Relaxed surfaces of SnSe2O8 (P-3)

Miller indices refer to the conventional cell with roughly a = 4.9 Å, c = 7.9 Å. A slab's termination, or an adsorbate's site, needn't be the most stable one. Unless it was free, the lattice is the bulk crystal's, which may come from another functional.

A (0001) slab (16 O, 4 Se and 2 Sn atoms), relaxed in r2SCAN:
22
Lattice="5.0422 0 0 -2.5211 4.3666 0 0 0 28.2635" pbc="T T F"
O 2.521 1.456 7.143
Se 2.521 1.456 8.72
O 1.659 0.171 9.373
O 4.064 1.351 9.373
O 1.84 2.844 9.373
Sn 0 0 10.568
O 0.675 1.521 11.765
O -1.541 3.021 11.765
O 0.866 4.191 11.765
Se 0 2.911 12.413
O 0 2.911 13.993
O 2.521 1.456 14.271
Se 2.521 1.456 15.85
O 1.655 0.176 16.499
O 4.063 1.345 16.499
O 1.846 2.846 16.499
Sn 0 0 17.696
O 0.681 1.522 18.89
O -1.543 3.015 18.89
O 0.862 4.196 18.89
Se 0 2.911 19.543
O 0 2.911 21.12

A (0001) slab (24 O, 6 Se and 3 Sn atoms), relaxed in r2SCAN with the first 13 atoms held:
33
Lattice="5.0422 0 0 -2.5211 4.3666 0 0 0 35.3978" pbc="T T F"
O 0 2.911 13.989
O 2.521 1.456 14.274
Se 2.521 1.456 15.853
O 1.655 0.176 16.503
O 4.062 1.345 16.503
O 1.846 2.845 16.503
Sn 0 0 17.699
O 0.675 1.521 18.895
O -1.541 3.022 18.895
O 0.866 4.19 18.895
Se 0 2.911 19.544
O 0 2.911 21.123
O 2.521 1.456 21.409
O 2.521 1.456 7.141
Se 2.521 1.456 8.718
O 1.659 0.171 9.37
O 4.065 1.351 9.37
O 1.839 2.845 9.37
Sn 0 0 10.565
O 0.675 1.521 11.762
O -1.541 3.022 11.762
O 0.867 4.191 11.762
Se 0 2.911 12.41
Se 2.521 1.456 22.988
O 1.654 0.176 23.636
O 4.063 1.345 23.636
O 1.846 2.846 23.636
Sn 0 0 24.833
O 0.682 1.522 26.028
O -1.544 3.015 26.028
O 0.862 4.196 26.028
Se 0 2.911 26.679
O 0 2.911 28.256
